Relaxed structures: Zn0.1875Cd0.8125Se/Zn0.125Cd0.5Mg0.375S0.4375Se0.4375Te0.125 on Zn0.25Cd0.75Se(001)

Each layer is strained to the substrate's lattice, and an alloy is one quasirandom cell.

Bulk Zn0.125Cd0.5Mg0.375S0.4375Se0.4375Te0.125, strained in its (001) plane (8 Cd, 6 Mg, 7 S, 7 Se, 2 Te and 2 Zn atoms), relaxed in r2SCAN+rVV10:
32
Lattice="8.4825 0 0 0 8.4825 0 0 0 11.6171" pbc="T T T"
Cd 0.053 8.456 0.561
Cd 8.405 4.268 0.719
Cd 4.16 0.045 0.769
Mg 4.302 4.174 0.961
Se 2.099 4.329 2.259
S 6.359 4.315 2.302
Se 2.046 8.355 2.324
Te 6.419 8.444 2.366
Cd 2.126 2.116 3.727
Mg 6.362 2.346 3.739
Zn 6.416 6.198 3.726
Zn 2.055 6.315 3.729
S 8.475 6.245 4.978
Se 4.243 6.314 5.032
Se 4.304 2.155 5.229
Se 8.426 2.213 5.178
Cd 8.408 8.373 6.402
Mg 4.343 8.426 6.539
Mg 0 4.34 6.551
Mg 4.245 4.294 6.64
S 2.084 4.245 7.822
Se 2.132 0.005 7.873
S 6.406 4.311 7.887
S 6.361 8.434 7.948
Mg 6.53 6.359 9.245
Cd 6.412 2.147 9.319
Cd 2.001 6.287 9.328
Cd 2.067 2.208 9.364
S 8.472 2.165 10.848
Te 4.308 6.261 10.827
S 8.416 6.316 10.785
Se 4.247 2.222 10.897

A superlattice of the two layers (32 Cd, 8 Mg, 9 S, 36 Se, 3 Te and 8 Zn atoms), relaxed in r2SCAN:
96
Lattice="8.4825 0 0 0 8.4825 0 0 0 35.6387" pbc="T T T"
Cd 0.023 4.358 0.735
Zn 8.46 8.34 0.67
Cd 4.207 4.303 0.823
Cd 4.255 8.412 0.754
Se 1.975 8.414 2.136
Se 6.502 8.405 2.17
Se 2.079 4.253 2.344
Se 6.389 4.258 2.295
Cd 6.454 2.057 3.745
Cd 2.018 2.028 3.758
Cd 2.037 6.405 3.85
Cd 6.435 6.37 3.855
Se 4.239 2.089 5.196
Se 4.235 6.361 5.287
Se 8.475 2.098 5.468
Se 8.479 6.352 5.522
Cd 4.239 0.015 6.807
Zn 8.479 0 6.801
Zn 0 4.212 6.807
Cd 4.237 4.196 6.791
Se 1.999 4.224 8.236
Se 6.479 4.224 8.233
Se 2.001 8.476 8.209
Se 6.476 8.476 8.208
Cd 2.037 2.093 9.799
Cd 6.444 2.092 9.795
Cd 2.04 6.367 9.793
Cd 6.441 6.369 9.789
Se 4.242 2.1 11.244
Se 4.242 6.368 11.253
Se 8.48 1.997 11.468
Se 8.48 6.479 11.474
Cd 4.262 4.229 12.787
Cd 4.231 8.481 12.843
Zn 0.004 0.004 12.915
Cd 8.466 4.234 12.877
Se 2.028 0.019 14.333
Se 6.449 0.026 14.314
Se 2.152 4.218 14.357
Se 6.334 4.217 14.407
Cd 2.118 6.352 15.876
Cd 6.369 6.394 15.887
Cd 2.13 2.13 15.951
Cd 6.353 2.092 15.978
Se 0.007 6.327 17.443
Se 4.24 6.301 17.442
Se 0.012 2.159 17.528
Se 4.232 2.192 17.568
Cd 0.081 8.45 18.979
Cd 4.167 8.433 18.974
Mg 4.315 4.313 19.058
Cd 8.437 4.284 19.117
S 6.298 4.343 20.545
Se 2.196 4.363 20.526
Se 2.123 8.348 20.639
Te 6.365 8.428 20.653
Cd 2.185 2.146 21.983
Mg 6.323 2.362 21.969
Zn 6.402 6.192 22.012
Zn 2.084 6.31 22.028
S 8.477 6.245 23.239
Se 4.253 6.313 23.341
Se 8.427 2.223 23.361
Se 4.325 2.166 23.521
Cd 8.402 8.402 24.636
Mg 0.002 4.32 24.779
Mg 4.337 8.436 24.802
Mg 4.256 4.295 24.921
Se 2.126 0.02 26.122
S 2.079 4.249 26.058
S 6.422 4.314 26.124
S 6.36 8.445 26.192
Mg 6.529 6.362 27.465
Cd 2.073 2.225 27.611
Cd 6.399 2.159 27.561
Cd 2.01 6.292 27.565
S 8.408 6.319 28.996
S 8.465 2.188 29.072
Te 4.32 6.241 29.067
Se 4.247 2.27 29.151
Cd 0.028 8.467 30.365
Cd 4.162 0.059 30.572
Cd 8.393 4.286 30.56
Mg 4.321 4.194 30.877
Se 2.067 4.347 32.12
Se 2.034 8.363 32.097
S 6.396 4.32 32.213
Te 6.411 8.476 32.177
Cd 2.051 2.097 33.527
Zn 2.008 6.367 33.542
Mg 6.413 2.322 33.626
Zn 6.451 6.265 33.567
Se 4.22 6.326 34.767
S 8.482 6.434 34.868
Se 4.264 2.145 34.959
Se 8.442 2.028 35.108
